Relaxed structures: P63/m Si3N4(10-10) on Fm-3m PbS(100)

4 cells of Si3N4(10-10) on 5 of PbS(100), with [0001] along [001]; the film is strained by +2.4% and −2.2% in the plane and +0.4% along its normal. The learned potential PET-MAD placed the film on the substrate, for up to three pairs of terminations. DFT then relaxed up to 6 Å on each side of the interface, with the rest of the substrate held and the rest of the film rigid, and the same atoms of each slab alone.

The strained slab of P63/m Si3N4(10-10) alone (96 N and 72 Si atoms), relaxed in r2SCAN+rVV10:
168
Lattice="4.2033 4.2033 0 -12.6099 8.4066 0 0 0 32" pbc="T T F"
N -0.87 2.97 7.096
N 1.232 5.072 7.096
N -8.225 6.122 7.096
N -6.124 8.224 7.096
N -4.112 6.214 7.179
N -2.01 8.315 7.179
N -11.468 9.366 7.179
N -9.366 11.468 7.18
Si -2.35 2.348 7.627
Si -0.248 4.45 7.627
Si -7.604 7.603 7.627
Si -5.502 9.704 7.627
N -3.508 3.507 7.902
N -1.406 5.609 7.902
N -8.762 8.761 7.902
N -6.66 10.863 7.902
Si 0.19 1.911 8.045
Si 2.291 4.013 8.045
Si -7.166 5.063 8.045
Si -3.141 5.241 8.05
Si -5.064 7.165 8.045
Si -1.039 7.343 8.05
Si -10.496 8.394 8.05
Si -8.395 10.495 8.05
N -1.27 1.269 9.011
N 0.832 3.371 9.011
N -6.524 6.523 9.01
N -4.422 8.625 9.011
N -3.453 5.553 9.754
N -1.351 7.655 9.754
N -10.809 8.706 9.754
N -8.707 10.807 9.754
Si -4.555 4.554 10.621
Si -2.453 6.655 10.621
Si -9.809 9.808 10.621
Si -7.707 11.91 10.621
Si -1.401 1.4 10.803
Si 0.701 3.502 10.803
Si -6.655 6.654 10.803
Si -4.553 8.756 10.804
N -0.939 3.04 11.223
N 1.163 5.141 11.223
N -8.294 6.192 11.223
N -6.193 8.294 11.223
N -0.31 0.311 11.577
N 1.791 2.413 11.577
N -5.564 5.566 11.577
N -3.463 7.667 11.577
N -3.609 3.606 11.69
N -1.507 5.708 11.69
N -8.863 8.861 11.69
N -6.762 10.962 11.69
Si -2.005 4.103 12.102
Si 0.096 6.205 12.102
Si -9.361 7.256 12.102
Si -7.259 9.358 12.102
Si -0.121 0.128 13.293
Si 1.98 2.229 13.293
Si -5.375 5.382 13.293
Si -3.274 7.484 13.293
N -1.853 3.955 13.814
N -3.78 5.89 13.792
N 0.248 6.057 13.814
N -9.209 7.107 13.814
N -1.679 7.992 13.792
N -11.136 9.043 13.792
N -7.107 9.209 13.814
N -9.035 11.144 13.792
N -1.222 1.23 14.027
N 0.88 3.331 14.027
N -6.476 6.484 14.027
N -4.375 8.585 14.027
Si -0.732 2.84 14.485
Si 1.37 4.942 14.485
Si -8.088 5.993 14.485
Si -5.986 8.094 14.485
Si -2.822 4.923 14.854
Si -0.72 7.025 14.854
Si -10.177 8.075 14.854
Si -8.076 10.177 14.854
N -3.903 3.903 15.784
N -1.802 6.004 15.784
N -9.157 9.157 15.784
N -7.056 11.258 15.784
N -0.846 2.951 16.212
N 1.255 5.053 16.212
N -8.202 6.104 16.212
N -6.101 8.206 16.212
Si -1.93 1.934 17.14
Si 0.171 4.035 17.14
Si -7.185 7.188 17.14
Si -5.083 9.289 17.14
Si -4.018 4.016 17.511
Si -1.917 6.118 17.511
Si -9.272 9.271 17.511
Si -7.171 11.372 17.511
N -3.532 5.632 17.963
N -1.43 7.734 17.963
N -10.887 8.785 17.963
N -8.786 10.886 17.963
N -0.971 0.968 18.204
N -2.897 2.902 18.183
N 1.13 3.07 18.204
N -0.795 5.003 18.183
N -6.225 6.222 18.204
N -8.151 8.156 18.183
N -4.124 8.324 18.204
N -6.049 10.257 18.183
Si 0.622 1.476 18.704
Si 2.724 3.578 18.704
Si -6.734 4.629 18.704
Si -4.632 6.731 18.704
Si -2.748 2.755 19.895
Si -0.647 4.857 19.895
Si -8.002 8.009 19.895
Si -5.901 10.111 19.895
N -1.147 3.255 20.316
N 0.955 5.356 20.316
N -8.502 6.407 20.316
N -6.401 8.509 20.316
N 0.812 1.293 20.422
N 2.914 3.395 20.422
N -6.544 4.445 20.422
N -4.442 6.547 20.422
N -3.814 3.817 20.774
N -1.712 5.919 20.774
N -9.068 9.071 20.774
N -6.966 11.173 20.774
Si -3.35 5.455 21.187
Si -1.249 7.556 21.187
Si -10.706 8.607 21.187
Si -8.605 10.709 21.187
Si -0.199 2.303 21.372
Si 1.902 4.405 21.372
Si -7.555 5.456 21.372
Si -5.453 7.557 21.372
N -1.301 1.303 22.241
N 0.801 3.405 22.241
N -6.555 6.557 22.241
N -4.453 8.659 22.241
N -3.478 5.586 22.983
N -1.376 7.688 22.983
N -10.834 8.739 22.983
N -8.732 10.84 22.983
Si -1.619 1.624 23.935
Si 0.483 3.726 23.935
Si -6.873 6.878 23.935
Si -4.771 8.98 23.935
Si -4.942 4.949 23.952
Si -2.84 7.051 23.952
Si -10.196 10.204 23.952
Si -8.094 12.305 23.952
N -1.248 3.355 24.094
N 0.854 5.457 24.094
N -8.604 6.507 24.094
N -6.502 8.609 24.094
Si -2.413 4.521 24.338
Si -0.311 6.622 24.338
Si -9.769 7.673 24.338
Si -7.667 9.775 24.338
N -0.643 0.652 24.815
N 1.458 2.754 24.815
N -5.898 5.907 24.815
N -3.796 8.008 24.815
N -3.883 3.889 24.893
N -1.781 5.99 24.893
N -9.137 9.143 24.893
N -7.035 11.244 24.893
